Relaxed structures: P-3m1 SrMg2As2(10-11) on Fm-3m ZrO2(110)

2 cells of SrMg2As2(10-11) on 4 of ZrO2(110), with [1-210] along [1-1-1]; the film is strained by +4.4% and −4.4% in the plane and +0.4% along its normal. The learned potential PET-MAD placed the film on the substrate, for up to three pairs of terminations. DFT then relaxed up to 6 Å on each side of the interface, with the rest of the substrate held and the rest of the film rigid, and the same atoms of each slab alone.

The interface (24 As, 24 Mg, 88 O, 12 Sr and 44 Zr atoms), relaxed in r2SCAN+rVV10:
192
Lattice="7.1852 5.0807 0 -7.1852 5.0807 0 0 0 51.84" pbc="T T F"
O -5.389 3.863 6.653
O -1.797 3.863 6.653
O 1.796 3.863 6.653
O 5.388 3.863 6.653
O -5.389 6.308 6.653
O -1.796 6.308 6.653
O 1.796 6.308 6.653
O 5.389 6.308 6.653
Zr -3.592 5.079 6.917
Zr 0.001 5.079 6.917
Zr 3.593 5.079 6.917
Zr 0.001 10.16 6.917
Zr -1.795 2.539 8.307
Zr 1.798 2.539 8.307
Zr -1.795 7.62 8.307
Zr 1.798 7.62 8.307
O 0.001 1.272 8.49
O -3.591 3.796 8.489
O 0.002 3.796 8.489
O 3.594 3.796 8.489
O -3.592 6.353 8.49
O 0.001 6.353 8.49
O 3.593 6.353 8.49
O 0.002 8.877 8.489
O -1.796 1.271 10.283
O 1.797 1.271 10.283
O -5.389 3.819 10.284
O -1.796 3.819 10.284
O 1.797 3.819 10.284
O 5.389 3.819 10.284
O -1.796 6.352 10.283
O 1.797 6.352 10.283
Zr 0 0 10.357
Zr -3.593 5.081 10.357
Zr 0 5.081 10.357
Zr 3.592 5.081 10.357
O 0 1.27 12.072
Zr -1.796 2.54 12.072
Zr 1.796 2.54 12.072
O -3.593 3.811 12.072
O 0 3.811 12.072
O 3.593 3.811 12.072
O -3.593 6.351 12.072
O 0 6.351 12.072
O 3.593 6.351 12.072
Zr -1.796 7.621 12.072
Zr 1.796 7.621 12.072
O 0 8.891 12.072
Zr 0 0 13.868
O -1.796 1.27 13.868
O 1.796 1.27 13.868
O -5.389 3.811 13.868
O -1.796 3.811 13.868
O 1.796 3.811 13.868
O 5.389 3.811 13.868
Zr -3.593 5.081 13.868
Zr 0 5.081 13.868
Zr 3.593 5.081 13.868
O -1.796 6.351 13.868
O 1.796 6.351 13.868
O 0 1.27 15.665
Zr -1.796 2.54 15.665
Zr 1.796 2.54 15.665
O -3.593 3.811 15.665
O 0 3.811 15.665
O 3.593 3.811 15.665
O -3.593 6.351 15.665
O 0 6.351 15.665
O 3.593 6.351 15.665
Zr -1.796 7.621 15.665
Zr 1.796 7.621 15.665
O 0 8.891 15.665
Zr 0 0 17.461
O -1.796 1.27 17.461
O 1.796 1.27 17.461
O -5.389 3.811 17.461
O -1.796 3.811 17.461
O 1.796 3.811 17.461
O 5.389 3.811 17.461
Zr -3.593 5.081 17.461
Zr 0 5.081 17.461
Zr 3.593 5.081 17.461
O -1.796 6.351 17.461
O 1.796 6.351 17.461
O 0 1.27 19.257
Zr -1.796 2.54 19.257
Zr 1.796 2.54 19.257
O -3.593 3.811 19.257
O 0 3.811 19.257
O 3.593 3.811 19.257
O -3.593 6.351 19.257
O 0 6.351 19.257
O 3.593 6.351 19.257
Zr -1.796 7.621 19.257
Zr 1.796 7.621 19.257
O 0 8.891 19.257
O -1.841 6.17 20.857
O 1.817 3.751 20.992
Zr 3.637 5.04 21.017
Zr -7.168 5.075 21.038
Zr -3.57 5.073 21.025
Zr -0.071 5.09 21.015
O 5.383 6.246 21.018
O 1.693 8.809 20.975
O -5.334 6.303 21.122
O 1.854 6.268 21.14
O -1.815 3.696 21.162
O -1.681 8.775 21.177
O -0.178 6.407 22.711
O 0.001 1.268 22.829
Zr 1.884 2.619 22.844
O 0.142 3.837 22.843
O 3.574 3.971 22.834
Zr 1.795 7.581 22.808
O -3.962 4.061 22.864
O -3.428 6.536 22.925
Zr -1.655 2.493 22.969
O 3.707 6.538 22.966
Zr -1.754 7.826 23.195
O 0.188 8.924 23.158
O -1.879 4.019 24.331
Zr 0.006 5.137 24.439
Zr -3.524 5.224 24.514
O 1.608 6.498 24.501
Zr 3.568 5.309 24.625
O 1.729 1.508 24.652
O 1.92 4.03 24.676
O 5.297 4.052 24.711
Zr -7.02 5.161 24.736
O -1.57 1.421 24.847
O -1.564 6.465 24.913
O -5.102 4.221 25.29
Mg 1.843 2.845 26.166
Mg -1.735 1.821 26.771
As 2.993 6.125 27.242
As -0.349 3.895 27.261
Sr -0.682 6.914 27.306
Sr -4.458 4.04 27.651
As -0.235 9.934 27.68
As -3.684 6.962 27.829
Mg 4.371 4.335 28.473
Mg 0.932 1.95 28.704
Mg -1.062 4.068 29.838
Mg 2.55 6.457 29.868
As -0.057 6.322 30.637
As -3.667 3.702 30.665
Sr -3.333 6.733 30.942
Sr 0.17 9.33 30.913
As 0.452 2.201 31.216
As 4.087 4.682 31.153
Mg -2.118 1.926 31.924
Mg 1.474 4.467 31.924
Mg -3.994 4.076 33.297
Mg -0.402 6.617 33.297
As -3.002 6.359 34.066
As 0.591 8.899 34.066
Sr 0.868 1.76 34.309
Sr 4.461 4.3 34.309
As -2.446 2.246 34.554
As 1.147 4.786 34.554
Mg -1.455 4.532 35.324
Mg 2.138 7.072 35.324
Mg -3.331 6.682 36.697
Mg 0.261 9.222 36.697
As 1.254 1.343 37.467
As 4.847 3.884 37.467
Sr -2.061 1.825 37.709
Sr 1.532 4.365 37.709
As -1.782 4.851 37.954
As 1.81 7.392 37.954
Mg -4.384 4.597 38.724
Mg -0.792 7.137 38.724
Mg 0.925 1.666 40.097
Mg 4.517 4.206 40.097
As -1.668 1.413 40.819
As 1.924 3.953 40.819
Sr -1.387 4.438 41.092
Sr 2.206 6.978 41.092
As -4.718 4.931 41.379
As -1.126 7.471 41.379
Mg -3.738 7.232 42.139
Mg -0.145 9.772 42.139
Mg -2.052 1.795 43.413
Mg 1.541 4.335 43.413
As -1.024 4.036 44.253
As 2.569 6.577 44.253
Sr -4.298 4.475 44.5
Sr -0.706 7.015 44.5
As 3.089 2.429 44.785
As 6.682 4.969 44.785
Mg 0.503 2.181 45.204
Mg 4.096 4.721 45.204

The strained slab of P-3m1 SrMg2As2(10-11) alone (24 As, 24 Mg and 12 Sr atoms), relaxed in r2SCAN+rVV10:
60
Lattice="7.1852 5.0807 0 -7.1852 5.0807 0 0 0 32" pbc="T T F"
Mg -1.686 1.436 6.806
Mg 1.908 3.975 6.805
As -0.676 3.726 7.228
As 2.915 6.268 7.226
Sr -4.074 4.217 7.514
Sr -0.479 6.756 7.51
As -3.751 7.197 7.76
As -0.16 9.738 7.758
Mg 0.868 1.819 8.598
Mg 4.463 4.358 8.6
Mg -1.039 3.999 9.872
Mg 2.554 6.539 9.872
As -3.654 3.758 10.633
As -0.06 6.3 10.633
Sr -3.387 6.788 10.92
Sr 0.209 9.327 10.92
As 0.483 2.195 11.192
As 4.076 4.736 11.193
Mg -2.111 1.943 11.915
Mg 1.482 4.483 11.915
Mg -3.987 4.092 13.288
Mg -0.394 6.633 13.288
As -2.994 6.375 14.058
As 0.598 8.916 14.058
Sr 0.876 1.776 14.3
Sr 4.468 4.316 14.3
As -2.438 2.262 14.546
As 1.155 4.802 14.546
Mg -1.447 4.548 15.316
Mg 2.145 7.088 15.316
Mg -3.324 6.698 16.688
Mg 0.269 9.238 16.688
As 1.262 1.36 17.458
As 4.854 3.9 17.458
Sr -2.054 1.841 17.701
Sr 1.539 4.381 17.701
As -1.775 4.867 17.946
As 1.818 7.408 17.946
Mg -4.377 4.613 18.716
Mg -0.784 7.153 18.716
Mg 0.932 1.682 20.089
Mg 4.525 4.222 20.089
As -1.661 1.429 20.811
As 1.932 3.97 20.811
Sr -1.379 4.454 21.084
Sr 2.213 6.994 21.084
As -4.711 4.947 21.371
As -1.118 7.488 21.371
Mg -3.73 7.248 22.131
Mg -0.138 9.788 22.131
Mg -2.044 1.811 23.404
Mg 1.548 4.351 23.404
As -1.016 4.052 24.244
As 2.576 6.593 24.244
Sr -4.291 4.491 24.491
Sr -0.698 7.031 24.491
As 3.096 2.445 24.776
As 6.689 4.985 24.776
Mg 0.511 2.197 25.195
Mg 4.104 4.737 25.195
